Relaxed structures: Pbcm PbO(100) on P-3m1 CaMg2Sb2(0001)

3 cells of PbO(100) on 4 of CaMg2Sb2(0001), with [001] along [11-20]; the film is strained by −1.5% and −2.4% in the plane and +1.3% along its normal. The learned potential PET-MAD placed the film on the substrate, for up to three pairs of terminations. DFT then relaxed up to 6 Å on each side of the interface, with the rest of the substrate held and the rest of the film rigid, and the same atoms of each slab alone.

The interface (12 Ca, 24 Mg, 48 O, 48 Pb and 24 Sb atoms), relaxed in r2SCAN+rVV10:
156
Lattice="4.6518 0 0 0 16.1143 0 0 0 57.6" pbc="T T F"
Mg 2.323 1.347 6.815
Mg 4.649 5.376 6.815
Mg 2.323 9.405 6.815
Mg 4.649 13.433 6.815
Sb 4.651 2.689 7.409
Sb 2.325 6.717 7.409
Sb 4.651 10.746 7.409
Sb 2.325 14.774 7.409
Ca 0.004 0.002 9.366
Ca 2.33 4.031 9.366
Ca 0.004 8.059 9.366
Ca 2.33 12.088 9.366
Sb 2.326 1.343 11.192
Sb 0 5.371 11.192
Sb 2.326 9.4 11.192
Sb 0 13.429 11.192
Mg 0 2.686 12.119
Mg 2.326 6.714 12.119
Mg 0 10.743 12.119
Mg 2.326 14.771 12.119
Mg 2.326 1.343 14.098
Mg 0 5.371 14.098
Mg 2.326 9.4 14.098
Mg 0 13.429 14.098
Sb 0 2.686 15.025
Sb 2.326 6.714 15.025
Sb 0 10.743 15.025
Sb 2.326 14.771 15.025
Ca 0 0 16.878
Ca 2.326 4.029 16.878
Ca 0 8.057 16.878
Ca 2.326 12.086 16.878
Sb 2.326 1.343 18.73
Sb 0 5.371 18.73
Sb 2.326 9.4 18.73
Sb 0 13.429 18.73
Mg 0 2.686 19.657
Mg 2.326 6.714 19.657
Mg 0 10.743 19.657
Mg 2.326 14.771 19.657
Mg 2.326 1.343 21.636
Mg 0 5.371 21.636
Mg 2.326 9.4 21.636
Mg 0 13.429 21.636
Sb 4.651 2.692 22.539
Sb 2.325 6.722 22.561
Sb 4.651 10.736 22.59
Sb 2.325 14.76 22.551
Ca 4.65 0.01 24.333
Ca 2.324 4.043 24.366
Ca 4.65 8.009 24.418
Ca 2.325 12.091 24.393
Sb 2.322 1.366 26.155
Sb 4.647 5.332 26.325
Sb 4.65 13.457 26.331
Sb 2.323 9.341 26.409
Mg 4.648 2.628 26.906
Mg 4.649 10.75 26.934
Mg 2.323 14.846 26.908
Mg 2.321 6.63 27.069
Pb 4.623 2.483 29.995
Pb 2.297 5.106 30.019
Pb 4.624 7.856 30.022
Pb 2.297 15.708 30.042
Pb 2.298 10.488 30.114
Pb 4.624 13.091 30.16
O 2.301 2.913 30.546
O 4.627 4.635 30.609
O 2.297 8.277 30.641
O 4.624 15.338 30.628
O 4.622 10.012 30.674
O 2.298 13.591 30.747
O 4.624 1.955 32.121
O 2.299 0.235 32.154
O 2.299 5.557 32.193
O 4.623 7.297 32.203
O 2.298 10.928 32.344
O 4.624 12.656 32.39
Pb 2.297 2.412 32.73
Pb 4.624 5.139 32.788
Pb 2.297 7.75 32.798
Pb 4.624 15.887 32.769
Pb 4.623 10.464 32.885
Pb 2.297 13.097 32.929
Pb 4.62 2.484 36.048
Pb 2.294 5.096 36.045
Pb 4.62 7.856 36.048
Pb 2.294 10.468 36.045
Pb 4.62 13.227 36.048
Pb 2.294 15.839 36.045
O 2.293 2.927 36.639
O 4.62 4.654 36.642
O 2.293 8.299 36.639
O 4.62 10.025 36.642
O 2.293 13.67 36.639
O 4.62 15.397 36.642
O 2.296 0.24 38.228
O 4.619 1.966 38.227
O 2.296 5.611 38.228
O 4.619 7.338 38.227
O 2.296 10.982 38.228
O 4.619 12.709 38.227
Pb 2.293 2.412 38.819
Pb 4.621 5.167 38.824
Pb 2.293 7.783 38.819
Pb 4.621 10.539 38.824
Pb 2.293 13.155 38.819
Pb 4.621 15.91 38.824
Pb 4.62 2.484 42.04
Pb 2.294 5.096 42.037
Pb 4.62 7.856 42.04
Pb 2.294 10.468 42.037
Pb 4.62 13.227 42.04
Pb 2.294 15.839 42.037
O 2.293 2.927 42.63
O 4.62 4.654 42.634
O 2.293 8.299 42.63
O 4.62 10.025 42.634
O 2.293 13.67 42.63
O 4.62 15.397 42.634
O 2.296 0.24 44.219
O 4.619 1.966 44.219
O 2.296 5.611 44.219
O 4.619 7.338 44.219
O 2.296 10.982 44.219
O 4.619 12.709 44.219
Pb 2.293 2.412 44.811
Pb 4.621 5.167 44.816
Pb 2.293 7.783 44.811
Pb 4.621 10.539 44.816
Pb 2.293 13.155 44.811
Pb 4.621 15.91 44.816
Pb 4.627 2.458 48.044
Pb 2.301 5.087 48.041
Pb 4.627 7.83 48.044
Pb 2.301 10.458 48.041
Pb 4.627 13.201 48.044
Pb 2.301 15.83 48.041
O 2.298 2.907 48.626
O 4.626 4.643 48.623
O 2.298 8.278 48.626
O 4.626 10.014 48.623
O 2.298 13.649 48.626
O 4.626 15.386 48.623
O 2.304 0.214 50.218
O 4.628 1.96 50.221
O 2.304 5.585 50.218
O 4.628 7.331 50.221
O 2.304 10.957 50.218
O 4.628 12.703 50.221
Pb 2.301 2.401 50.802
Pb 4.628 5.142 50.799
Pb 2.301 7.773 50.802
Pb 4.628 10.514 50.799
Pb 2.301 13.144 50.802
Pb 4.628 15.885 50.799

The strained slab of Pbcm PbO(100) alone (48 O and 48 Pb atoms), relaxed in r2SCAN+rVV10:
96
Lattice="4.6518 0 0 0 16.1143 0 0 0 34.56" pbc="T T F"
Pb 4.625 2.47 6.909
Pb 2.3 5.085 6.907
Pb 4.626 7.841 6.908
Pb 2.299 10.457 6.907
Pb 4.625 13.213 6.909
Pb 2.299 15.828 6.907
O 2.299 2.905 7.504
O 4.626 4.651 7.505
O 2.301 8.276 7.503
O 4.625 10.022 7.504
O 2.299 13.648 7.503
O 4.625 15.394 7.504
O 2.298 0.224 9.069
O 4.624 1.96 9.071
O 2.299 5.595 9.07
O 4.624 7.331 9.07
O 2.299 10.967 9.069
O 4.623 12.703 9.071
Pb 2.297 2.402 9.669
Pb 4.624 5.154 9.669
Pb 2.297 7.774 9.669
Pb 4.624 10.526 9.669
Pb 2.297 13.145 9.668
Pb 4.623 15.898 9.668
Pb 4.617 2.52 12.899
Pb 2.291 5.132 12.896
Pb 4.617 7.891 12.899
Pb 2.291 10.504 12.896
Pb 4.617 13.263 12.899
Pb 2.291 15.875 12.896
O 2.291 2.963 13.49
O 4.617 4.69 13.493
O 2.291 8.335 13.49
O 4.617 10.061 13.493
O 2.291 13.706 13.49
O 4.617 15.433 13.493
O 2.293 0.276 15.079
O 4.616 2.002 15.078
O 2.293 5.647 15.079
O 4.616 7.373 15.078
O 2.293 11.018 15.079
O 4.616 12.745 15.078
Pb 2.291 2.448 15.67
Pb 4.618 5.203 15.675
Pb 2.291 7.819 15.67
Pb 4.618 10.575 15.675
Pb 2.291 13.191 15.67
Pb 4.618 15.946 15.675
Pb 4.617 2.52 18.891
Pb 2.291 5.132 18.888
Pb 4.617 7.891 18.891
Pb 2.291 10.504 18.888
Pb 4.617 13.263 18.891
Pb 2.291 15.875 18.888
O 2.291 2.963 19.481
O 4.617 4.69 19.485
O 2.291 8.335 19.481
O 4.617 10.061 19.485
O 2.291 13.706 19.481
O 4.617 15.433 19.485
O 2.293 0.276 21.07
O 4.616 2.002 21.07
O 2.293 5.647 21.07
O 4.616 7.373 21.07
O 2.293 11.018 21.07
O 4.616 12.745 21.07
Pb 2.291 2.448 21.662
Pb 4.618 5.203 21.667
Pb 2.291 7.819 21.662
Pb 4.618 10.575 21.667
Pb 2.291 13.191 21.662
Pb 4.618 15.946 21.667
Pb 4.624 2.494 24.895
Pb 2.298 5.123 24.892
Pb 4.624 7.865 24.895
Pb 2.298 10.494 24.892
Pb 4.624 13.237 24.895
Pb 2.298 15.866 24.892
O 2.295 2.943 25.477
O 4.623 4.679 25.474
O 2.295 8.314 25.477
O 4.623 10.05 25.474
O 2.295 13.685 25.477
O 4.623 15.422 25.474
O 2.301 0.25 27.069
O 4.625 1.996 27.072
O 2.301 5.621 27.069
O 4.625 7.367 27.072
O 2.301 10.993 27.069
O 4.625 12.738 27.072
Pb 4.625 5.178 27.649
Pb 4.625 10.549 27.649
Pb 4.625 15.921 27.649
Pb 2.298 2.437 27.653
Pb 2.298 7.809 27.653
Pb 2.298 13.18 27.653
